Relaxed structures from a DFT study of Cr on Ga's site at the As core of the 30° Shockley partial in GaAs (F-43m)

They can include metastable forms and reference structures, such as a clean host or a free molecule. Learned potentials proposed many of the starting structures, and made any amorphous part.

The defect in the dipole's cell (As288CrGa287, charge -3, net moment 4 μB), relaxed in r2SCAN:
576
Lattice="21.4436 -19.6645 0.9696 20.3312 19.6645 -0.8532 0 0 16.0337" pbc="T T T"
As 12.489 9.394 -0.371
Ga 28.725 10.235 -0.276
As 17.176 6.107 -0.2
As 24.149 6.125 -0.154
Ga 19.495 6.926 -0.16
Ga 26.454 6.944 -0.204
As 19.482 9.384 -0.166
As 26.427 9.392 -0.202
Ga 14.821 10.205 -0.241
Ga 21.799 10.205 -0.155
As 14.85 12.669 -0.209
Ga 24.212 3.673 -0.104
As 21.806 12.659 -0.114
Ga 17.181 13.482 -0.131
Ga 24.12 13.484 -0.135
As 17.242 15.939 -0.041
As 24.143 15.934 -0.05
Ga 19.573 16.774 -0.009
As 12.903 -0.591 0.09
Ga 26.858 -2.857 0.231
Ga 13.018 -2.986 0.331
As 31.641 -3.582 0.392
Ga 10.73 -6.291 0.472
Ga 31.623 -6.067 0.49
As 10.756 -3.896 0.504
As 8.393 -7.004 0.616
Ga 6.115 -2.89 0.763
Ga 33.998 -2.805 0.862
As 6.121 -0.433 0.99
Ga 3.892 0.428 1.015
As 41.186 -0.426 1.109
Ga 38.91 0.412 1.165
As 4.216 2.876 1.227
As 34.159 -0.362 1.282
Ga 6.596 3.654 1.313
As 6.64 6.124 1.388
Ga 34.487 3.752 1.51
As 34.526 6.193 1.541
Ga 8.989 6.908 1.545
As 11.412 2.749 1.639
Ga 11.326 10.244 1.607
As 32.186 3 1.677
As 13.677 6.101 1.7
Ga 29.906 7.002 1.676
As 29.894 9.435 1.701
Ga 13.717 3.628 1.76
Ga 27.674 3.683 1.849
As 27.619 6.137 1.792
Ga 15.999 6.925 1.79
Ga 22.984 6.937 1.85
As 15.993 9.388 1.776
As 22.959 9.388 1.845
Ga 18.317 10.204 1.835
Ga 25.27 10.208 1.812
As 9.551 -0.656 1.944
As 18.421 2.847 1.882
As 25.378 2.858 1.905
Ga 20.728 3.665 1.903
As 20.673 6.119 1.852
As 18.334 12.662 1.876
As 25.266 12.654 1.85
Ga 20.655 13.484 1.9
As 16.306 -0.434 2.046
As 23.22 -0.421 2.041
As 30.041 -0.404 1.952
Ga 18.582 0.396 2.033
Ga 25.516 0.405 2.004
As 20.698 15.938 1.987
Ga 23.016 16.775 1.977
Ga 11.786 0.313 2.053
As 18.722 -16.789 2.216
Ga 21.039 -15.96 2.188
As 21.048 -3.688 2.185
Ga 16.425 -2.883 2.202
Ga 23.355 -2.872 2.186
As 21.107 -13.504 2.258
Ga 16.501 -12.669 2.316
Ga 23.432 -12.689 2.271
As 16.505 -10.222 2.339
As 23.452 -10.23 2.293
Ga 18.815 -9.408 2.293
Ga 25.78 -9.421 2.341
As 18.794 -6.957 2.272
As 25.77 -6.961 2.307
Ga 21.104 -6.141 2.255
As 14.162 -3.765 2.325
As 28.051 -3.677 2.28
Ga 30.371 -2.818 2.317
Ga 14.182 -6.197 2.357
Ga 28.093 -6.135 2.375
Ga 32.167 0.66 2.377
As 30.448 -10.269 2.477
Ga 11.89 -9.464 2.455
As 11.888 -7.043 2.467
As 32.79 -6.938 2.529
Ga 9.584 -3.05 2.477
Ga 7.241 -6.188 2.642
As 7.253 -3.756 2.717
Ga 35.131 -6.154 2.754
As 35.185 -3.694 2.844
Ga 37.542 -2.892 2.944
Ga 7.471 0.339 2.948
As 2.765 -0.426 2.994
Ga 0.505 0.417 3.045
As 37.778 -0.437 3.158
Ga 35.5 0.368 3.252
As 7.802 2.789 3.306
As 35.61 2.858 3.466
Ga 10.193 3.54 3.595
As 10.164 6.045 3.575
Ga 33.379 7 3.57
As 12.492 9.396 3.637
Ga 31.081 3.855 3.693
As 31.049 6.268 3.686
Ga 12.487 6.912 3.679
Ga 28.738 10.236 3.728
As 14.932 2.838 3.813
As 28.838 2.867 3.841
As 17.187 6.121 3.811
Ga 19.504 6.935 3.85
Ga 26.46 6.954 3.802
As 19.487 9.391 3.841
As 26.433 9.402 3.804
Ga 14.821 10.212 3.768
As 14.844 12.678 3.803
As 21.908 2.853 3.921
Ga 17.241 3.662 3.87
Ga 24.209 3.673 3.902
As 24.155 6.126 3.852
Ga 21.804 10.211 3.853
As 21.814 12.664 3.892
Ga 17.177 13.485 3.884
Ga 24.128 13.492 3.87
As 24.169 15.941 3.946
Ga 15.131 0.386 4.026
Ga 22.049 0.401 4.033
Ga 28.912 0.386 3.976
As 17.23 15.941 3.981
Ga 19.561 16.773 4.009
As 12.865 -0.45 4.133
As 19.758 -0.419 4.05
As 26.629 -0.418 4.051
As 22.176 -16.786 4.186
Ga 17.574 -15.964 4.239
Ga 24.517 -15.962 4.207
As 17.585 -3.694 4.215
As 24.533 -3.692 4.215
Ga 19.879 -2.87 4.18
Ga 26.848 -2.863 4.248
As 17.639 -13.506 4.305
As 24.586 -13.503 4.278
Ga 19.953 -12.687 4.271
As 19.968 -10.23 4.295
Ga 22.286 -9.414 4.293
As 22.27 -6.959 4.269
Ga 17.634 -6.143 4.279
Ga 24.588 -6.146 4.294
Ga 12.964 -2.902 4.282
Ga 26.931 -12.71 4.354
As 26.955 -10.239 4.358
Ga 15.355 -9.418 4.363
As 15.338 -6.979 4.358
As 29.298 -6.937 4.403
As 31.656 -3.583 4.396
As 13.049 -10.234 4.451
Ga 29.289 -9.417 4.455
Ga 10.723 -6.208 4.465
Ga 31.627 -6.069 4.495
As 10.704 -3.787 4.49
As 8.403 -6.993 4.62
Ga 6.149 -2.871 4.758
Ga 34.036 -2.845 4.856
Ga 32.251 0.655 4.862
As 6.263 -0.423 4.95
Ga 3.998 0.404 4.968
As 41.137 -0.426 5.154
Ga 38.856 0.411 5.217
As 4.242 2.863 5.223
As 34.37 -0.43 5.281
Ga 6.628 3.614 5.317
As 6.654 6.099 5.387
Ga 34.507 3.758 5.491
Ga 8.996 6.903 5.548
As 32.224 2.98 5.642
As 34.534 6.198 5.553
Ga 11.326 10.247 5.614
As 9.44 -0.585 5.718
As 11.416 2.772 5.684
As 13.683 6.114 5.713
Ga 29.903 7.021 5.716
As 29.893 9.454 5.725
Ga 13.721 3.644 5.784
Ga 27.666 3.693 5.827
As 27.617 6.148 5.802
Ga 16.005 6.933 5.8
As 15.999 9.395 5.783
Ga 18.323 10.208 5.843
Ga 25.275 10.218 5.82
As 30.239 -0.347 5.946
As 18.433 2.855 5.899
As 25.372 2.861 5.914
Ga 20.739 3.669 5.917
As 20.68 6.124 5.862
Ga 22.99 6.942 5.856
As 22.965 9.394 5.853
As 18.344 12.664 5.882
As 25.275 12.665 5.857
Ga 20.665 13.488 5.906
Ga 18.584 0.403 6.037
Ga 25.482 0.407 6.039
As 20.719 15.942 5.988
Ga 23.041 16.78 5.973
As 16.299 -0.42 6.053
As 23.198 -0.422 6.061
Ga 11.618 0.319 6.111
As 18.71 -16.79 6.229
Ga 21.031 -15.961 6.2
As 21.046 -3.689 6.199
Ga 16.404 -2.871 6.205
Ga 23.352 -2.872 6.199
As 21.104 -13.504 6.268
Ga 16.507 -12.667 6.328
Ga 23.429 -12.684 6.281
As 23.454 -10.225 6.3
Ga 18.816 -9.406 6.305
Ga 25.783 -9.413 6.346
As 18.794 -6.956 6.287
As 25.778 -6.951 6.312
Ga 21.102 -6.141 6.268
As 14.116 -3.697 6.299
As 28.074 -3.656 6.283
Ga 30.399 -2.781 6.315
As 16.509 -10.222 6.359
Ga 14.162 -6.143 6.353
Ga 28.105 -6.119 6.377
As 30.451 -10.273 6.48
Ga 11.882 -9.423 6.465
As 11.869 -6.991 6.468
As 32.788 -6.936 6.54
Ga 9.552 -2.862 6.493
Ga 7.249 -6.163 6.645
As 7.264 -3.734 6.724
Ga 35.128 -6.151 6.774
As 35.172 -3.69 6.88
Ga 37.524 -2.88 6.965
As 2.838 -0.421 6.962
Ga 7.625 0.319 7.033
Ga 0.566 0.415 7.029
As 37.696 -0.42 7.216
Ga 35.405 0.445 7.341
As 7.809 2.798 7.34
As 35.596 2.903 7.486
Ga 10.181 3.574 7.62
As 10.166 6.072 7.589
Ga 33.372 7.007 7.578
As 12.496 9.407 7.645
Ga 31.082 3.74 7.678
As 31.069 6.192 7.684
Ga 12.489 6.928 7.691
Ga 28.732 10.265 7.738
As 14.933 2.85 7.827
As 28.81 2.893 7.839
As 17.191 6.128 7.821
Ga 26.459 6.957 7.814
As 26.435 9.408 7.814
Ga 14.828 10.214 7.777
As 14.856 12.677 7.809
Ga 28.996 0.447 7.91
As 21.913 2.855 7.935
Ga 17.242 3.67 7.883
Ga 24.214 3.679 7.914
As 24.154 6.132 7.863
Ga 19.508 6.94 7.859
As 19.491 9.397 7.851
Ga 21.808 10.216 7.862
As 21.819 12.67 7.901
Ga 17.188 13.487 7.888
Ga 24.134 13.5 7.877
As 26.698 -0.405 8.028
Ga 15.109 0.395 8.031
Ga 22.036 0.402 8.048
As 17.252 15.943 7.978
As 24.174 15.949 7.956
Ga 19.586 16.775 8.011
As 12.837 -0.418 8.137
As 19.746 -0.417 8.061
As 22.191 -16.786 8.184
Ga 24.531 -15.965 8.197
As 17.565 -3.687 8.22
As 24.544 -3.685 8.221
Ga 19.865 -2.869 8.187
Ga 26.86 -2.855 8.248
Ga 17.578 -15.961 8.255
As 17.642 -13.505 8.317
As 24.592 -13.505 8.278
Ga 19.955 -12.685 8.282
Ga 26.935 -12.71 8.344
As 19.975 -10.229 8.304
Ga 22.291 -9.412 8.302
As 22.277 -6.956 8.277
Ga 17.621 -6.136 8.287
Ga 24.596 -6.141 8.299
Ga 12.944 -2.864 8.298
As 26.956 -10.238 8.357
Ga 15.34 -9.398 8.367
As 15.314 -6.95 8.359
As 29.294 -6.932 8.408
As 31.642 -3.583 8.408
As 13.031 -10.211 8.463
Ga 29.286 -9.408 8.452
Ga 10.711 -6.15 8.473
Ga 31.623 -6.066 8.504
As 10.677 -3.727 8.488
As 8.402 -6.968 8.627
Ga 6.155 -2.865 8.766
Ga 33.998 -2.806 8.879
As 6.275 -0.412 8.968
Ga 4.009 0.412 8.975
As 41.206 -0.427 9.144
Ga 38.925 0.409 9.194
As 4.237 2.873 9.226
As 34.156 -0.364 9.301
Ga 6.61 3.655 9.309
As 6.647 6.13 9.39
Ga 34.487 3.752 9.527
Ga 8.984 6.946 9.542
As 34.528 6.193 9.558
Ga 11.329 10.256 9.622
As 11.407 2.799 9.696
As 32.187 3.001 9.693
As 13.684 6.125 9.722
Ga 29.909 7.021 9.693
As 29.894 9.46 9.718
As 9.464 -0.534 9.834
Ga 13.714 3.656 9.794
As 27.623 6.149 9.809
Ga 16.007 6.94 9.81
As 16.001 9.402 9.794
Ga 25.276 10.223 9.828
As 18.428 2.857 9.911
As 25.381 2.863 9.923
Ga 20.735 3.672 9.926
Ga 27.676 3.692 9.866
As 20.679 6.126 9.872
Ga 22.99 6.945 9.868
As 22.966 9.397 9.863
Ga 18.325 10.215 9.852
As 18.346 12.672 9.893
As 25.276 12.67 9.866
Ga 20.669 13.494 9.916
As 30.04 -0.404 9.968
Ga 18.573 0.405 10.045
Ga 25.518 0.409 10.021
As 20.725 15.948 10.004
Ga 23.052 16.785 9.987
As 16.291 -0.416 10.053
As 23.222 -0.418 10.057
As 18.729 -16.791 10.233
Ga 21.046 -15.963 10.202
As 21.048 -3.687 10.2
Ga 16.389 -2.864 10.214
Ga 23.356 -2.87 10.202
Ga 11.657 0.352 10.167
As 21.112 -13.507 10.275
Ga 16.502 -12.667 10.333
Ga 23.437 -12.69 10.285
As 23.456 -10.231 10.308
Ga 18.817 -9.405 10.309
Ga 25.783 -9.42 10.35
As 18.795 -6.955 10.287
As 25.772 -6.96 10.32
Ga 21.104 -6.139 10.271
As 14.092 -3.67 10.319
As 28.052 -3.677 10.296
Ga 30.372 -2.818 10.334
As 16.507 -10.219 10.353
Ga 14.147 -6.116 10.366
Ga 28.095 -6.135 10.388
Ga 32.165 0.661 10.394
As 30.447 -10.242 10.482
Ga 11.868 -9.376 10.479
As 11.841 -6.927 10.496
As 32.793 -6.93 10.546
Ga 9.545 -2.827 10.516
Ga 7.25 -6.16 10.656
As 7.272 -3.732 10.732
Ga 35.135 -6.149 10.772
As 35.189 -3.69 10.862
Ga 37.547 -2.891 10.96
As 2.872 -0.415 10.993
Ga 7.595 0.391 11.003
Ga 0.581 0.413 11.057
As 37.78 -0.438 11.176
Ga 35.501 0.367 11.268
As 7.78 2.852 11.329
As 35.615 2.855 11.479
Ga 10.145 3.651 11.594
As 10.149 6.124 11.575
Ga 33.376 7.013 11.574
Ga 31.082 3.859 11.707
As 31.05 6.273 11.699
Ga 12.486 6.933 11.698
As 12.495 9.412 11.655
Ga 28.744 10.256 11.748
As 14.926 2.848 11.832
As 17.188 6.128 11.831
Ga 26.464 6.964 11.82
As 26.439 9.415 11.822
Ga 14.825 10.22 11.787
As 14.849 12.685 11.82
As 21.912 2.855 11.941
As 28.84 2.869 11.857
Ga 17.233 3.671 11.894
Ga 24.213 3.676 11.921
As 24.159 6.132 11.87
Ga 19.505 6.94 11.869
As 19.491 9.396 11.859
Ga 21.808 10.217 11.871
As 21.822 12.671 11.91
Ga 17.182 13.489 11.9
Ga 24.138 13.5 11.888
Ga 15.111 0.393 12.035
Ga 22.049 0.401 12.046
Ga 28.911 0.387 11.992
As 17.239 15.946 11.997
As 24.185 15.953 11.972
Ga 19.572 16.776 12.021
As 19.756 -0.417 12.059
As 26.629 -0.419 12.067
As 22.192 -16.787 12.197
Ga 24.53 -15.966 12.206
As 17.574 -3.69 12.216
As 24.535 -3.693 12.23
Ga 19.871 -2.869 12.189
As 12.836 -0.351 12.22
Ga 17.579 -15.966 12.253
As 17.644 -13.507 12.318
As 24.594 -13.505 12.29
Ga 19.957 -12.688 12.285
As 19.973 -10.231 12.309
Ga 22.29 -9.415 12.308
As 15.327 -6.959 12.345
As 22.272 -6.96 12.284
Ga 17.629 -6.137 12.287
Ga 24.591 -6.148 12.309
Ga 26.849 -2.864 12.264
Ga 12.945 -2.795 12.333
Ga 26.933 -12.697 12.354
As 13.044 -10.215 12.445
As 26.956 -10.229 12.369
Ga 15.35 -9.401 12.364
As 29.299 -6.931 12.42
As 31.657 -3.581 12.413
Ga 29.289 -9.408 12.47
Ga 10.687 -6.073 12.525
Ga 31.629 -6.066 12.512
As 8.402 -6.966 12.641
As 10.646 -3.607 12.565
Ga 6.178 -2.887 12.779
Ga 34.037 -2.844 12.871
Ga 32.248 0.657 12.877
As 6.365 -0.429 12.969
Ga 4.071 0.413 13.006
As 41.163 -0.423 13.152
Ga 38.874 0.412 13.224
As 4.242 2.877 13.239
As 34.367 -0.429 13.295
Ga 6.599 3.679 13.317
As 6.646 6.144 13.402
Ga 34.508 3.758 13.499
As 11.289 2.747 13.597
As 34.535 6.197 13.553
Ga 8.992 6.929 13.569
Ga 11.327 10.253 13.634
As 32.224 2.981 13.655
As 13.658 6.082 13.727
Ga 29.903 7.018 13.731
As 29.893 9.451 13.739
Ga 13.624 3.593 13.773
Ga 27.667 3.691 13.843
As 27.617 6.146 13.817
Ga 15.983 6.915 13.816
As 15.99 9.382 13.8
Ga 25.274 10.215 13.838
As 18.429 2.849 13.914
As 25.373 2.859 13.93
Ga 20.735 3.667 13.934
As 20.678 6.122 13.878
Ga 22.989 6.94 13.873
As 22.963 9.393 13.87
Ga 18.316 10.2 13.86
As 18.341 12.659 13.899
As 25.271 12.663 13.881
Ga 20.662 13.486 13.922
As 30.238 -0.347 13.963
Ga 18.586 0.396 14.05
As 20.716 15.941 14.006
Ga 23.037 16.781 13.993
As 16.308 -0.429 14.052
As 23.197 -0.424 14.076
Ga 25.481 0.405 14.055
As 18.718 -16.788 14.243
Ga 21.04 -15.963 14.212
As 21.044 -3.69 14.208
Ga 16.406 -2.878 14.215
Ga 23.351 -2.874 14.212
As 21.108 -13.505 14.283
Ga 16.508 -12.665 14.334
Ga 23.434 -12.687 14.294
As 23.456 -10.227 14.317
Ga 18.817 -9.406 14.316
As 18.793 -6.956 14.294
As 25.779 -6.952 14.33
Ga 21.102 -6.141 14.279
As 14.123 -3.717 14.298
As 28.075 -3.657 14.301
Ga 30.399 -2.781 14.333
Cr 11.549 0.331 14.251
As 16.509 -10.219 14.358
Ga 25.785 -9.415 14.363
Ga 14.169 -6.154 14.356
Ga 28.106 -6.121 14.397
As 30.449 -10.254 14.503
Ga 11.881 -9.428 14.461
As 11.871 -6.996 14.457
As 32.789 -6.931 14.558
Ga 7.247 -6.177 14.672
Ga 9.549 -2.898 14.701
Ga 35.129 -6.148 14.791
As 7.254 -3.741 14.771
As 35.172 -3.688 14.896
Ga 37.524 -2.878 14.978
As 2.848 -0.417 14.974
Ga 0.569 0.416 15.035
Ga 7.333 0.39 15.097
As 37.696 -0.417 15.218
As 7.735 2.834 15.339
Ga 35.405 0.448 15.35
As 9.524 -0.535 15.472
As 35.595 2.907 15.498
Ga 10.15 3.548 15.575
As 10.148 6.055 15.606
Ga 33.377 6.989 15.58
Ga 31.081 3.735 15.693
As 31.07 6.184 15.697
Ga 12.475 6.909 15.702
As 14.897 2.803 15.816
Ga 28.995 0.444 15.927
As 21.911 2.85 15.95
As 28.809 2.889 15.855
Ga 17.209 3.644 15.887
As 26.696 -0.408 16.044
Ga 15.123 0.343 16.044
As 19.748 -0.422 16.076
Ga 22.036 0.397 16.065
As 22.188 -16.786 16.204
Ga 24.525 -15.964 16.219
As 17.576 -3.696 16.228
As 24.542 -3.686 16.237
Ga 19.871 -2.873 16.2
Ga 17.578 -15.958 16.267
As 17.64 -13.501 16.329
As 24.591 -13.504 16.298
Ga 19.955 -12.685 16.295
As 19.972 -10.228 16.318
Ga 22.29 -9.412 16.317
As 22.274 -6.956 16.292
Ga 17.628 -6.145 16.299
Ga 24.594 -6.143 16.317
Ga 26.931 -12.703 16.372
As 26.954 -10.234 16.383
Ga 15.347 -9.416 16.373
As 15.327 -6.973 16.358
As 29.294 -6.934 16.432
As 13.04 -10.236 16.453
Ga 29.287 -9.412 16.482
